Relaxed point defects in Ag2In2Se3S (C2)

Each is one defect in a periodic cell, named by the atoms that it adds and removes. Nearby atoms may have rearranged, and its site needn't be the most stable one. Unless it was free, the lattice is the bulk crystal's, which may come from another functional.

One interstitial P atom (Ag12In12PS6Se18, charge -3), relaxed in r2SCAN+rVV10:
49
Lattice="-6.5161 -9.1972 0.0304 6.5161 -9.1972 -0.0304 -5.4501 0 10.6156" pbc="T T T"
Se 0.008 -13.884 0.175
Ag -2.31 -6.974 0.561
Se -4.634 -8.55 1.042
Ag -1.844 -12.251 1.171
Ag 4.714 -9.47 1.297
Se 2.557 -4.578 1.281
Se 2.596 -11.015 1.431
In -5.525 -11.735 2.038
In 0.732 -9.317 1.958
In 0.916 -15.445 2.153
S -1.473 -10.222 2.582
P -3.094 -6.053 2.677
S -1.308 -16.677 2.77
S -0.87 -3.851 2.818
In -3.344 -15.356 3.277
In -3.283 -8.555 3.368
In -3.347 -3.59 3.452
Se 1.253 -7.767 3.974
Ag -0.774 -6.049 4.027
Se 0.75 -13.651 4.235
Ag -1.217 -12.007 4.218
Se -4.881 -10.515 4.239
Ag -7.299 -9.463 4.277
Se -2.904 -13.788 5.303
Se -2.801 -1.669 5.28
Se -2.53 -7.594 5.757
Ag -4.769 -6.188 6.047
Ag 1.729 -9.473 6.249
Ag -4.856 -12.249 6.317
Se -0.398 -10.943 6.637
Se -6.777 -7.885 6.561
Se -0.25 -4.777 6.612
In -2.152 -15.419 7.162
In -2.147 -3.153 7.276
In -2.101 -9.259 7.621
S -4.263 -16.64 7.707
S -4.096 -4.574 7.937
S -4.084 -10.7 8.14
In -6.096 -9.317 8.617
In -6.156 -3.337 8.606
In -6.134 -15.34 8.778
Ag -10.091 -9.368 9.096
Se -8.035 -4.957 9.349
Se -7.992 -10.921 9.369
Se -1.359 -7.836 9.676
Ag -3.366 -6.153 9.714
Ag -3.455 -12.45 9.828
Se -5.495 -1.615 10.368
Se -5.359 -7.755 10.551

One interstitial P atom (Ag12In12PS6Se18, charge -1), loosely relaxed in r2SCAN+rVV10:
49
Lattice="-6.5161 -9.1972 0.0304 6.5161 -9.1972 -0.0304 -5.4501 0 10.6156" pbc="T T T"
Se 0.028 -1.57 0.032
Se 0.21 -13.641 0.104
Se -0.047 -7.631 0.148
Ag 4.05 -9.914 0.196
S 4.881 -7.635 0.988
Se -4.118 -7.706 1.197
Ag -2.033 -6.171 1.217
Ag -1.851 -12.453 1.261
Se 2.578 -4.826 1.322
Se 2.215 -11.061 1.476
In 0.705 -3.171 1.974
In 0.85 -15.033 2.216
In 0.643 -9.132 2.154
S -1.392 -10.481 2.737
S -1.318 -4.393 2.797
P -1.05 -16.457 2.997
In -3.499 -9.207 3.181
In -3.202 -15.307 3.541
In -3.194 -2.941 3.591
Se -5.114 -11.013 4.109
Ag -0.804 -12.407 4.218
Se 1.35 -7.723 4.195
Ag -6.991 -9.231 4.251
Se -5.055 -4.54 4.385
Ag -0.697 -6.11 4.52
Se -2.857 -7.607 5.109
Se -2.778 -13.669 5.538
Se -2.46 -1.403 5.518
Ag 1.911 -9.311 6.424
Se -0.172 -10.894 6.483
Ag -4.689 -6.301 6.548
Ag -4.969 -12.579 6.593
Se -6.828 -7.757 6.735
In -2.202 -9.349 6.871
Se -0.349 -5.009 6.992
In -1.98 -3.106 7.445
In -2.193 -15.319 7.459
S -4.239 -10.522 7.799
S -4.086 -4.349 8
S -4.233 -16.627 8.073
In -6.095 -3.065 8.648
In -6.126 -9.193 8.784
Se -1.843 -7.972 8.951
In -6.22 -15.644 9.363
Ag -3.342 -12.125 9.424
Ag -9.998 -9.315 9.508
Se -7.936 -4.675 9.507
Se -7.927 -10.877 9.576
Ag -3.627 -6.18 9.595

One interstitial P atom (Ag12In12PS6Se18, charge +1), loosely relaxed in r2SCAN+rVV10:
49
Lattice="-6.5161 -9.1972 0.0304 6.5161 -9.1972 -0.0304 -5.4501 0 10.6156" pbc="T T T"
Se 0.004 -13.861 0.041
Se 0.135 -7.629 0.05
Ag 4.302 -9.636 0.347
Ag -1.864 -12.366 1.145
Ag -1.841 -6.234 1.111
Se -3.923 -7.798 1.19
Se 2.357 -11.02 1.282
S 3.992 -7.418 1.428
Se 2.489 -4.596 1.402
In 0.773 -15.372 2.024
In 0.702 -9.182 2.035
In 0.571 -2.986 1.983
S -1.327 -10.505 2.683
S -1.347 -4.378 2.685
P -1.206 -16.621 3.012
In -3.362 -9.216 3.266
In -3.326 -3.075 3.423
In -3.646 -15.28 3.564
Ag -0.695 -12.428 4.1
Se -5.255 -10.798 4.102
Se -5.125 -4.755 4.144
Se 1.205 -7.879 4.223
Ag -0.825 -6.237 4.235
Ag -7.294 -9.249 4.478
Se -2.789 -7.674 5.26
Se -2.661 -13.74 5.374
Se -2.723 -1.531 5.407
Ag -4.722 -12.356 6.362
Ag -4.633 -6.161 6.438
Se -0.194 -11.005 6.473
Ag 1.804 -9.368 6.492
Se -0.225 -4.775 6.526
Se -6.664 -7.772 6.686
In -2.092 -9.369 7.061
In -2.025 -15.332 7.344
In -2.006 -3.091 7.352
S -4.037 -16.66 7.949
S -4.067 -10.58 7.974
S -3.996 -4.416 8.064
In -6.028 -15.357 8.636
In -6.055 -3.137 8.634
In -6.019 -9.22 8.74
Se -1.465 -7.815 9.051
Ag -3.514 -12.451 9.504
Se -7.86 -10.889 9.463
Ag -9.876 -9.26 9.547
Se -7.899 -4.747 9.462
Ag -3.329 -6.099 9.765
Se -5.368 -1.494 10.539

One interstitial P atom (Ag12In12PS6Se18, charge +3), loosely relaxed in r2SCAN+rVV10:
49
Lattice="-6.5161 -9.1972 0.0304 6.5161 -9.1972 -0.0304 -5.4501 0 10.6156" pbc="T T T"
Ag -1.704 -12.395 0.821
Se 2.652 -10.95 0.985
Ag 4.623 -9.228 0.999
Ag -1.952 -6.141 1.106
Se 2.588 -4.705 1.057
Se -3.874 -7.886 1.294
In 0.961 -9.189 1.688
In 0.728 -15.458 1.849
In 0.678 -3.155 1.905
S -1.223 -16.716 2.697
S -1.09 -10.584 2.701
S -1.341 -4.387 2.702
In -3.312 -15.433 3.069
P -1.049 -12.603 3.233
In -3.235 -2.88 3.237
In -3.434 -9.262 3.443
Se 1.015 -13.516 3.78
Se 1.339 -7.836 3.83
Se -5.12 -11.051 4.083
Ag -7.175 -9.459 4.212
Ag -0.652 -6.225 4.234
Se -2.697 -7.585 5.251
Se -2.698 -1.485 5.316
Se -3.278 -14.305 5.439
Ag -1.767 -12.341 5.624
Ag 1.906 -9.08 6.112
Ag -4.726 -6.338 6.414
Ag -4.692 -12.294 6.532
Se -6.743 -7.927 6.477
Se -0.209 -4.758 6.501
Se -0.175 -10.683 6.59
In -2.077 -3.148 7.223
In -2.109 -15.625 7.347
In -2.066 -9.038 7.325
S -4.157 -4.394 7.762
S -4.008 -10.454 7.971
S -4.135 -16.854 8.104
In -6.088 -15.372 8.592
In -6.083 -9.241 8.603
In -6.099 -3.104 8.626
Ag -3.325 -12.434 9.234
Se -7.87 -4.862 9.313
Se -7.881 -10.963 9.366
Se -1.469 -7.687 9.426
Ag -3.594 -6.157 9.409
Ag -9.934 -9.416 9.718
Se -5.212 -13.823 10.511
Se -5.515 -7.631 10.55
Se -5.455 -1.575 10.606

One interstitial P atom (Ag12In12PS6Se18, charge -2, atomic moments summing to 0.6 μB), relaxed in r2SCAN+rVV10:
49
Lattice="-6.5161 -9.1972 0.0304 6.5161 -9.1972 -0.0304 -5.4501 0 10.6156" pbc="T T T"
Se 0.011 -13.827 0.159
Ag -2.399 -7.053 0.437
Se -4.669 -8.355 0.838
Ag -1.896 -12.281 1.15
Ag 4.72 -9.398 1.329
Se 2.533 -4.641 1.314
Se 2.581 -10.917 1.366
In 0.685 -9.259 1.964
In 0.87 -15.369 2.15
In 0.856 -2.762 2.054
S -1.481 -10.286 2.572
P -3.127 -6.318 2.651
S -1.063 -4.117 2.687
S -1.293 -16.61 2.794
In -3.38 -8.738 3.317
In -3.357 -15.352 3.357
In -3.334 -3.378 3.394
Se 1.229 -7.76 4.009
Se 0.947 -13.607 4.245
Ag -1.062 -12.001 4.244
Se -4.999 -10.615 4.18
Ag -0.925 -6.168 4.155
Ag -7.304 -9.375 4.295
Se -2.784 -13.744 5.314
Se -2.744 -1.616 5.301
Se -2.605 -7.698 5.72
Ag -4.727 -6.177 6.145
Ag 1.733 -9.45 6.226
Ag -4.799 -12.324 6.346
Se -6.76 -7.836 6.58
Se -0.244 -4.8 6.609
Se -0.344 -10.946 6.712
In -2.112 -15.367 7.222
In -2.108 -3.154 7.277
In -2.066 -9.25 7.643
S -4.24 -16.595 7.65
S -4.069 -4.532 7.984
S -4.088 -10.668 8.088
In -6.088 -9.297 8.62
In -6.095 -3.284 8.71
In -6.093 -15.345 8.788
Ag -10.052 -9.371 8.986
Se -7.981 -10.914 9.365
Se -8.011 -4.888 9.409
Se -1.33 -7.823 9.687
Ag -3.355 -6.179 9.698
Ag -3.47 -12.407 9.765
Se -5.428 -1.565 10.495
Se -5.376 -7.718 10.55

One interstitial P atom (Ag12In12PS6Se18, atomic moments summing to 0.7 μB), loosely relaxed in r2SCAN+rVV10:
49
Lattice="-6.5161 -9.1972 0.0304 6.5161 -9.1972 -0.0304 -5.4501 0 10.6156" pbc="T T T"
Se -0.052 -13.866 0.003
Se 0.126 -7.558 0.071
Ag 4.397 -9.942 0.36
Se 2.261 -11.091 1.24
Se -4.049 -7.782 1.181
Ag -1.928 -6.287 1.18
Ag -1.86 -12.318 1.256
Se -3.934 -13.893 1.49
S 3.733 -7.898 1.554
In 0.525 -15.458 2.009
In 0.677 -3.048 1.98
In 0.975 -8.997 2.077
S -1.204 -10.349 2.616
S -1.353 -4.333 2.62
P -1.472 -16.631 3.106
In -3.322 -9.216 3.202
In -3.389 -3.124 3.381
In -3.511 -15.184 3.751
Ag -0.714 -12.321 4.021
Se -5.151 -10.847 4.081
Se -5.229 -4.793 4.089
Ag -0.933 -6.183 4.188
Se 1.162 -7.71 4.321
Ag -7.21 -9.312 4.434
Se -2.849 -7.653 5.21
Se -2.739 -1.54 5.341
Se -2.628 -13.542 5.52
Ag -4.703 -6.15 6.421
Ag -4.765 -12.289 6.496
Se -0.152 -10.984 6.471
Ag 1.834 -9.328 6.477
Se -0.247 -4.72 6.482
Se -6.7 -7.802 6.688
In -2.038 -9.292 7.01
In -1.989 -15.28 7.344
In -2.04 -3.062 7.334
S -4.019 -16.59 7.915
S -4.016 -10.485 8.012
S -3.966 -4.471 8.075
In -6.07 -15.337 8.57
In -6.022 -3.159 8.616
In -6.003 -9.186 8.784
Se -1.351 -7.899 9.037
Ag -3.538 -12.5 9.4
Se -7.848 -10.884 9.457
Ag -9.835 -9.215 9.452
Se -7.873 -4.737 9.491
Ag -3.22 -6.202 9.763
Se -5.232 -1.563 10.513

One interstitial P atom (Ag12In12PS6Se18, charge +2, atomic moments summing to 0.6 μB), loosely relaxed in r2SCAN+rVV10:
49
Lattice="-6.5161 -9.1972 0.0304 6.5161 -9.1972 -0.0304 -5.4501 0 10.6156" pbc="T T T"
Se 0.002 -13.734 0.017
Se -0.062 -7.604 0.067
Ag 4.248 -9.762 0.742
Ag -2.111 -6.256 1.101
Se 2.317 -4.536 1.115
Ag -1.978 -12.327 1.182
Se -4.091 -7.929 1.24
Se 2.213 -11.233 1.256
In 0.863 -15.245 1.947
In 0.641 -9.287 1.863
In 0.504 -2.885 1.926
S -1.629 -15.963 2.195
S -1.421 -4.357 2.564
S -1.334 -10.493 2.743
P 4.299 -8.603 2.904
In -3.562 -14.734 3.38
In -3.374 -9.213 3.378
In -3.43 -3.17 3.468
Se 2.17 -8.069 3.771
Se -5.151 -10.95 4.124
Ag -0.706 -12.395 4.181
Se -5.236 -4.865 4.21
Ag -1.096 -5.818 4.474
Ag -7.217 -9.522 4.619
Se -2.63 -7.685 5.322
Se -2.726 -13.591 5.475
Se -2.787 -1.704 5.489
Se -0.227 -10.935 6.508
Ag 1.828 -9.388 6.515
Ag -4.565 -6.324 6.486
Ag -4.74 -12.233 6.589
Se -6.718 -7.794 6.572
Se -0.145 -4.766 6.671
In -2.075 -15.368 7.272
In -1.998 -9.243 7.297
In -2.05 -3.21 7.45
S -4.102 -16.653 7.907
S -4.089 -4.479 8.049
S -4.06 -10.407 8.068
In -6.102 -3.137 8.627
In -6.131 -9.177 8.695
In -6.083 -15.424 8.785
Ag -3.505 -12.463 9.318
Ag -9.925 -9.297 9.416
Se -1.45 -7.862 9.413
Se -7.934 -4.789 9.392
Se -7.901 -10.887 9.472
Ag -3.494 -6.305 9.598
Se -5.464 -1.429 10.488

One interstitial Zn atom (Ag12In12S6Se18Zn, charge +2), loosely relaxed in r2SCAN+rVV10:
49
Lattice="-6.5161 -9.1972 0.0304 6.5161 -9.1972 -0.0304 -5.4501 0 10.6156" pbc="T T T"
Ag 4.601 -9.308 0.821
Ag -1.815 -6.364 0.814
Ag -1.965 -12.348 0.89
Se 2.51 -4.753 1.122
Se -3.946 -7.829 1.181
Se 2.567 -10.892 1.297
In 0.632 -15.482 1.867
In 0.617 -3.157 1.873
In 0.637 -9.39 2.11
S -1.346 -4.558 2.484
S -1.346 -16.795 2.584
S -1.418 -10.642 2.625
In -3.356 -15.453 3.16
In -3.402 -9.272 3.251
In -3.249 -3.211 3.301
Se -5.273 -10.899 3.957
Se 1.272 -7.796 4.013
Se -5.242 -4.797 3.977
Ag -0.789 -6.223 4.241
Ag -0.731 -12.352 4.316
Ag -7.277 -9.292 4.315
Se -2.73 -13.855 5.112
Se -2.818 -7.654 5.259
Se -2.695 -1.613 5.257
Zn -4.681 -6.178 5.941
Ag -4.726 -12.436 6.074
Ag 1.875 -9.28 6.175
Se -0.223 -10.801 6.416
Se -6.616 -7.719 6.53
Se -0.2 -4.842 6.469
In -2.22 -15.326 7.132
In -2.127 -9.244 7.237
In -2.045 -3.206 7.178
S -4.176 -4.575 7.656
S -4.068 -10.705 7.756
S -4.053 -16.768 7.908
In -6.023 -9.436 8.545
In -6.148 -3.058 8.484
In -6.052 -15.437 8.576
Ag -6.166 -6.179 8.792
Se -1.648 -13.783 9.235
Se -7.984 -10.945 9.266
Se -1.443 -7.831 9.276
Ag -3.401 -6.132 9.537
Ag -9.966 -9.297 9.619
Ag -3.718 -12.122 9.754
Se -5.417 -1.62 10.483
Se -5.471 -13.88 10.568
Se -5.25 -7.956 10.561

One interstitial Zn atom (Ag12In12S6Se18Zn), loosely relaxed in r2SCAN+rVV10:
49
Lattice="-6.5161 -9.1972 0.0304 6.5161 -9.1972 -0.0304 -5.4501 0 10.6156" pbc="T T T"
Se 0.213 -1.607 0.05
Ag 4.669 -9.373 0.76
Ag -2.052 -12.56 0.984
Se 2.474 -10.7 1.247
Se -3.911 -7.8 1.247
Ag -1.842 -6.241 1.16
Se 2.574 -4.989 1.606
In 0.754 -15.288 1.798
In 0.504 -9.179 2.006
In 0.784 -3.224 2.025
S -1.309 -16.541 2.206
S -1.431 -10.658 2.536
S -1.385 -4.301 2.625
In -3.354 -9.296 3.303
In -3.379 -2.995 3.252
Ag -7 -9.256 3.429
In -3.242 -15.693 3.83
Se -5.264 -4.622 3.935
Se -5.232 -10.902 4.115
Se 0.874 -7.738 4.062
Ag -1.161 -6.159 4.204
Ag -0.771 -12.204 4.372
Zn -2.201 -17.537 5.286
Se -2.941 -7.721 5.306
Se -2.607 -1.61 5.345
Se -2.727 -13.596 5.443
Ag 1.86 -9.195 6.122
Ag -4.836 -6.049 6.13
Ag -4.836 -12.375 6.437
Se -0.301 -4.815 6.5
Se -0.144 -10.804 6.619
Se -6.807 -7.697 6.751
In -2.101 -9.21 7.241
In -2.118 -15.098 7.435
In -2.09 -3.187 7.383
S -4.038 -16.65 7.933
S -4.1 -10.538 7.931
S -4.099 -4.522 7.986
In -6.074 -15.383 8.611
In -6.074 -9.267 8.715
In -6.014 -3.079 8.688
Se -1.457 -7.782 9.295
Se -7.952 -10.907 9.429
Ag -3.401 -12.203 9.62
Ag -9.927 -9.197 9.592
Se -7.888 -4.632 9.57
Ag -3.36 -6.061 9.829
Se -5.39 -13.716 10.474
Se -5.402 -7.644 10.591

One interstitial Zn atom (Ag12In12S6Se18Zn, charge +1, atomic moments summing to 0.6 μB), relaxed in r2SCAN+rVV10:
49
Lattice="-6.5161 -9.1972 0.0304 6.5161 -9.1972 -0.0304 -5.4501 0 10.6156" pbc="T T T"
Se -0.014 -13.823 0.054
Se 0.033 -1.493 0.054
Ag -1.965 -12.311 1.016
Ag 4.572 -9.163 0.971
Ag -2.041 -6.222 1.02
Se 2.501 -10.767 1.189
Se 2.57 -4.804 1.169
Se -4.052 -7.827 1.308
In 0.593 -9.181 1.941
In 0.705 -3.187 1.896
In 0.617 -15.384 2.034
S -1.339 -4.437 2.607
S -1.34 -10.562 2.655
S -1.425 -16.695 2.881
In -3.367 -3.122 3.175
In -3.337 -9.257 3.34
In -3.489 -15.24 3.413
Ag -7.218 -9.874 3.467
Se 1.152 -7.709 4.008
Se -5.072 -11.052 4.058
Se -5.248 -4.652 4.052
Ag -0.931 -6.163 4.337
Ag -0.701 -12.184 4.436
Zn -8.56 -8.378 5.186
Se -2.686 -13.694 5.346
Se -2.801 -7.695 5.331
Se -2.642 -1.641 5.26
Ag 2.053 -9.098 6.138
Ag -4.672 -6.1 6.226
Ag -4.714 -12.401 6.468
Se -0.052 -10.684 6.575
Se -0.232 -4.78 6.573
Se -6.763 -7.654 6.675
In -2.062 -9.214 7.289
In -2.129 -15.166 7.414
In -2.07 -3.156 7.357
S -4.083 -10.525 7.929
S -4.049 -16.64 8.013
S -4.12 -4.41 7.979
In -6.082 -15.37 8.69
In -6.079 -9.249 8.654
In -6.055 -2.996 8.651
Se -7.956 -10.854 9.391
Se -1.457 -7.783 9.368
Ag -3.543 -6.254 9.536
Se -7.944 -4.577 9.471
Ag -3.587 -12.292 9.606
Ag -9.979 -9.248 9.635
Se -5.515 -7.635 10.587

One interstitial Li atom (Ag32In32LiS16Se48, charge +1), relaxed in r2SCAN+rVV10:
129
Lattice="4.8571 0 15.8626 15.7572 0 -5.3685 10.3072 12.2629 5.2471" pbc="T T T"
S 14.463 1.847 -2.676
Se 17.176 4.417 -1.398
Se 10.541 1.356 -1.299
Li 15.163 3.038 -0.662
Se 6.526 1.555 -0.015
Se 13.107 4.525 -0.036
Se 19.561 7.712 -0.048
Ag 17.574 2.918 1.026
Ag 4.523 3.016 1.012
Ag 11.033 6.078 0.987
Ag 17.504 9.135 0.958
Ag 24.144 12.205 1.006
Se 22.088 10.61 1.147
Se 2.536 1.333 1.184
Se 9.037 4.425 1.207
Se 15.514 7.484 1.181
Se 15.462 1.367 1.272
In 7.205 6.113 1.916
In 20.206 6.095 1.883
In 13.688 9.175 1.898
In 20.188 12.22 1.855
In 13.587 3.007 2.087
S 18.174 4.793 2.541
S 11.59 1.675 2.639
S 5.184 4.807 2.618
S 11.684 7.861 2.594
S 18.192 10.914 2.566
In 22.701 9.182 3.223
In 9.611 3.052 3.336
In 16.181 6.11 3.276
In 9.678 9.184 3.295
In 16.195 12.256 3.261
Se 7.78 1.372 4.039
Se 7.842 7.508 4.012
Se 20.861 7.514 3.956
Se 14.372 10.564 3.979
Ag 18.806 2.98 4.114
Se 14.329 4.475 4.071
Ag 18.796 9.094 4.132
Ag 25.264 12.156 4.061
Ag 5.736 2.994 4.212
Ag 12.252 6.073 4.203
Se 16.821 7.687 5.228
Se 23.332 10.753 5.193
Se 3.792 1.538 5.299
Se 16.855 1.555 5.266
Se 10.304 4.62 5.277
Se 10.333 10.755 5.259
Ag 21.345 6.079 6.242
Ag 21.321 12.166 6.227
Ag 14.83 2.974 6.33
Ag 8.296 6.072 6.312
Ag 14.815 9.134 6.267
Se 19.316 4.45 6.42
Se 19.294 10.559 6.45
Se 12.802 1.369 6.492
Se 6.285 4.434 6.52
Se 12.798 7.513 6.499
In 24.013 9.18 7.144
In 10.962 3.036 7.226
In 17.476 6.106 7.179
In 10.957 9.176 7.221
In 17.468 12.236 7.187
S 22.001 7.878 7.845
S 8.956 1.719 7.912
S 15.477 4.798 7.899
S 8.952 7.864 7.912
S 15.461 10.921 7.879
In 19.978 3.048 8.493
In 19.988 9.185 8.535
In 6.958 3.045 8.61
In 13.462 6.115 8.578
In 13.464 12.247 8.564
In 26.569 12.203 8.586
Se 24.656 10.591 9.227
Se 5.105 1.38 9.328
Se 18.168 1.382 9.31
Se 11.621 4.447 9.302
Se 18.144 7.515 9.252
Se 11.596 10.61 9.29
Ag 16.077 2.938 9.418
Ag 22.614 6.023 9.359
Ag 16.082 9.095 9.434
Ag 9.552 6.029 9.462
Ag 22.582 12.145 9.47
Se 20.59 4.668 10.436
Se 14.098 1.556 10.535
Se 14.091 7.706 10.53
Se 20.598 10.741 10.519
Se 7.584 4.622 10.571
Ag 18.598 6.106 11.542
Ag 12.058 9.135 11.546
Ag 25.114 9.134 11.507
Ag 12.087 3.006 11.58
Ag 18.595 12.188 11.57
Se 16.576 4.476 11.718
Se 23.094 7.493 11.706
Se 10.079 1.367 11.783
Se 10.068 7.49 11.784
Se 16.594 10.54 11.762
In 21.377 3.086 12.299
In 8.249 3.042 12.515
In 14.73 6.129 12.481
In 21.268 9.167 12.464
In 14.781 12.226 12.497
In 27.79 12.236 12.486
S 25.778 10.909 13.128
S 6.24 1.734 13.218
S 12.748 4.794 13.192
S 19.279 7.838 13.18
S 12.767 10.896 13.169
In 17.157 3.067 13.791
In 23.855 6.198 13.804
In 23.78 12.241 13.82
In 10.746 6.124 13.882
In 17.27 9.168 13.858
Se 21.938 10.569 14.54
Se 8.911 4.444 14.598
Se 15.43 7.495 14.578
Ag 26.419 9.121 14.728
Ag 19.879 12.158 14.717
Ag 13.346 2.969 14.753
Ag 19.967 6.041 14.75
Ag 13.378 9.099 14.778
Se 11.379 7.698 15.845
Se 17.9 10.754 15.81
Ag 15.902 12.2 16.856
Se 13.87 10.585 17.081
Ag 17.155 12.125 19.962

One interstitial Al atom (Ag12AlIn12S6Se18, charge +3), relaxed in r2SCAN+rVV10:
49
Lattice="-6.5161 -9.1972 0.0304 6.5161 -9.1972 -0.0304 -5.4501 0 10.6156" pbc="T T T"
Se 0.047 -13.914 0.094
Se -0.091 -1.604 0.058
Ag -2.081 -12.39 0.812
Ag 4.61 -9.128 0.802
Ag -2.089 -6.218 1.007
Se 2.47 -4.805 1.227
Se 2.306 -10.973 1.303
Se -3.956 -7.987 1.266
In 0.61 -15.71 1.971
Al 0.381 -12.3 1.963
In 0.669 -8.953 1.975
In 0.635 -3.155 1.988
S -1.199 -10.643 2.554
S -1.431 -16.825 2.746
S -1.36 -4.508 2.653
In -3.356 -15.338 3.363
In -3.44 -9.346 3.407
In -3.157 -3.082 3.455
Se 1.134 -13.775 3.772
Se -5.207 -11.024 4.139
Se 1.338 -7.801 4.139
Ag -0.704 -6.22 4.334
Ag -7.196 -9.4 4.37
Ag -0.893 -12.18 4.63
Se -2.737 -7.686 5.245
Se -2.796 -13.784 5.343
Se -2.771 -1.464 5.366
Ag -4.711 -12.342 6.495
Ag 1.844 -9.159 6.467
Ag -4.68 -6.38 6.472
Se -0.272 -4.688 6.516
Se -6.784 -7.845 6.551
Se -0.203 -10.734 6.661
In -2.075 -15.356 7.259
In -2.188 -9.211 7.286
In -2.139 -3.08 7.299
S -4.184 -4.389 7.799
S -4.074 -16.604 8.121
S -4.137 -10.529 8.058
In -6.201 -15.425 8.489
In -6.147 -9.198 8.667
In -6.139 -3.118 8.668
Se -1.581 -7.718 9.335
Ag -3.474 -12.447 9.433
Se -8.028 -10.829 9.374
Se -7.954 -4.791 9.389
Ag -3.582 -6.056 9.511
Ag -10.163 -9.352 9.618
Se -5.494 -7.568 10.581

One interstitial Al atom (Ag12AlIn12S6Se18, charge +1), loosely relaxed in r2SCAN+rVV10:
49
Lattice="-6.5161 -9.1972 0.0304 6.5161 -9.1972 -0.0304 -5.4501 0 10.6156" pbc="T T T"
Se 0.013 -1.57 0.02
Se -3.991 -7.834 0.99
Ag -1.925 -6.291 1.016
Ag -2.058 -12.102 1.241
Ag 4.628 -9.337 1.231
Se 2.619 -4.788 1.195
Se 2.469 -10.854 1.309
In 0.778 -15.282 1.557
In 0.668 -3.231 1.905
In 0.535 -9.221 2.016
S -1.377 -4.493 2.62
S -1.166 -16.628 2.811
S -1.584 -10.249 2.779
In -3.352 -3.175 3.337
In -3.348 -15.328 3.366
In -3.738 -8.856 3.486
Se -5.355 -4.814 3.925
Se -5.193 -11.052 4.002
Ag -0.775 -12.204 4.056
Ag -7.425 -9.78 4.133
Se 1.387 -7.838 4.051
Ag -0.628 -6.221 4.224
Al -5.861 -7.469 4.401
Se -2.654 -13.709 5.254
Se -2.904 -1.605 5.351
Se -2.49 -7.56 5.537
Ag -4.669 -12.351 6.325
Ag 1.702 -9.237 6.416
Se -0.234 -10.94 6.517
Ag -4.553 -6.321 6.514
Se -0.211 -4.703 6.487
Se -6.854 -7.767 6.615
In -2.199 -15.197 7.296
In -2.081 -3.134 7.284
In -1.965 -9.233 7.398
S -4.145 -16.592 7.93
S -4.025 -10.56 7.913
S -4.077 -4.436 8.025
In -6.18 -15.31 8.604
In -5.998 -9.314 8.678
In -6.089 -3.094 8.65
Se -7.961 -10.85 9.352
Ag -10.076 -9.352 9.384
Se -7.949 -4.724 9.422
Se -1.32 -7.865 9.52
Ag -3.471 -12.302 9.627
Ag -3.38 -6.27 9.561
Se -5.627 -13.607 10.518
Se -5.385 -7.674 10.572

One interstitial Al atom (Ag12AlIn12S6Se18, charge +2, atomic moments summing to 0.5 μB), loosely relaxed in r2SCAN+rVV10:
49
Lattice="-6.5161 -9.1972 0.0304 6.5161 -9.1972 -0.0304 -5.4501 0 10.6156" pbc="T T T"
Se 0.017 -1.529 0.026
Ag -1.942 -6.276 1.009
Se -3.993 -7.855 1.114
Ag -2.046 -12.199 1.165
Ag 4.633 -9.29 1.196
Se 2.575 -4.785 1.213
Se 2.525 -10.874 1.291
In 0.758 -15.262 1.559
In 0.669 -3.174 1.914
In 0.64 -9.208 1.979
S -1.335 -4.494 2.632
S -1.414 -10.404 2.713
S -1.179 -16.579 2.816
In -3.293 -3.165 3.338
In -3.399 -15.311 3.396
In -3.473 -9.099 3.37
Se -5.31 -4.844 3.928
Se -5.195 -10.95 4.036
Ag -7.418 -9.668 4.141
Se 1.359 -7.847 4.074
Ag -0.736 -12.278 4.178
Ag -0.704 -6.286 4.236
Al -5.923 -7.359 4.438
Se -2.699 -13.692 5.278
Se -2.879 -1.585 5.339
Se -2.696 -7.616 5.405
Ag -4.747 -12.369 6.334
Ag 1.75 -9.222 6.439
Se -0.22 -10.892 6.521
Ag -4.645 -6.267 6.539
Se -0.268 -4.755 6.462
Se -6.89 -7.781 6.624
In -2.208 -15.173 7.315
In -2.026 -9.238 7.345
In -2.084 -3.122 7.275
S -4.053 -10.577 7.898
S -4.115 -16.598 7.986
S -4.094 -4.403 8.023
In -6.178 -15.33 8.584
In -6 -9.325 8.708
In -6.105 -3.058 8.662
Se -7.959 -10.864 9.355
Ag -10.04 -9.333 9.448
Se -7.938 -4.716 9.435
Se -1.365 -7.86 9.457
Ag -3.446 -12.285 9.619
Ag -3.401 -6.242 9.554
Se -5.591 -13.624 10.479
Se -5.395 -7.661 10.577

One interstitial Mg atom (Ag12In12MgS6Se18, charge +2), loosely relaxed in r2SCAN+rVV10:
49
Lattice="-6.5161 -9.1972 0.0304 6.5161 -9.1972 -0.0304 -5.4501 0 10.6156" pbc="T T T"
Se -0.034 -1.599 0.04
Se -0.115 -13.97 0.051
Ag -2.213 -12.279 0.89
Ag 4.594 -9.222 0.871
Ag -2.027 -6.216 0.97
Se -3.942 -7.938 1.245
Se 2.463 -4.827 1.227
Se 2.467 -10.874 1.301
Mg 0.423 -12.323 1.923
In 0.625 -15.661 1.957
In 0.673 -9.017 1.98
In 0.654 -3.15 1.988
S -1.245 -10.613 2.62
S -1.337 -4.506 2.633
S -1.401 -16.817 2.728
In -3.338 -15.358 3.357
In -3.373 -9.334 3.357
In -3.172 -3.108 3.423
Se -5.271 -4.686 3.893
Se -5.185 -10.981 4.11
Se 1.324 -7.791 4.121
Ag -0.757 -6.248 4.306
Ag -7.197 -9.383 4.364
Ag -0.805 -12.29 4.558
Se -2.765 -13.806 5.336
Se -2.741 -7.715 5.267
Se -2.725 -1.516 5.359
Ag -4.684 -6.249 6.306
Ag -4.687 -12.347 6.439
Ag 1.856 -9.242 6.378
Se -6.739 -7.808 6.547
Se -0.248 -4.71 6.502
Se -0.199 -10.792 6.633
In -2.069 -15.368 7.279
In -2.159 -9.246 7.29
In -2.119 -3.117 7.308
S -4.153 -4.417 7.869
S -4.067 -16.667 8.027
S -4.103 -10.583 8.055
In -6.15 -15.44 8.487
In -6.093 -9.209 8.623
In -6.126 -3.128 8.672
Se -7.987 -10.821 9.344
Se -1.508 -7.771 9.329
Se -8.003 -4.744 9.385
Ag -3.529 -6.147 9.507
Ag -3.589 -12.448 9.626
Ag -10.112 -9.34 9.607
Se -5.466 -7.612 10.574
